Relaxed surfaces of Zr2ZnC (P63/mmc)

Miller indices refer to the conventional cell with roughly a = 3.3 Å, c = 14.0 Å. A slab's termination, or an adsorbate's site, needn't be the most stable one. Unless it was free, the lattice is the bulk crystal's, which may come from another functional.

A (0001) slab (2 C, 2 Zn and 4 Zr atoms), relaxed in r2SCAN with the first 3 atoms held:
8
Lattice="3.3136 0 0 -1.6568 2.8697 0 0 0 27.0456" pbc="T T F"
C 0 0 11.09
Zr 1.657 0.957 12.366
Zn 0 1.913 14.679
Zn 1.657 0.957 7.653
Zr 0 1.913 9.803
Zr 1.657 0.957 16.988
C 0 0 18.272
Zr 0 1.913 19.511

A (0001) slab (6 C, 6 Zn and 12 Zr atoms), relaxed in r2SCAN with the first 9 atoms held:
24
Lattice="5.7393 0 0 2.8697 4.9704 0 0 0 27.0456" pbc="T T F"
C 0 0 11.09
C 2.87 1.657 11.09
C 5.739 3.314 11.09
Zr 3.826 0 12.366
Zr 0.957 1.657 12.366
Zr 3.826 3.314 12.366
Zn 1.913 0 14.679
Zn 4.783 1.657 14.679
Zn 1.913 3.314 14.679
Zn 4.711 0 7.585
Zn 6.253 2.423 7.585
Zn 3.384 2.547 7.585
Zr 1.913 0 9.76
Zr 4.783 1.657 9.825
Zr 1.913 3.314 9.825
Zr 3.826 0 17
Zr 0.957 1.656 17
Zr 3.826 3.314 17
C 0 0 18.283
C 2.87 1.657 18.283
C 5.74 3.313 18.283
Zr 1.913 0 19.525
Zr 4.783 1.657 19.523
Zr 1.913 3.314 19.523
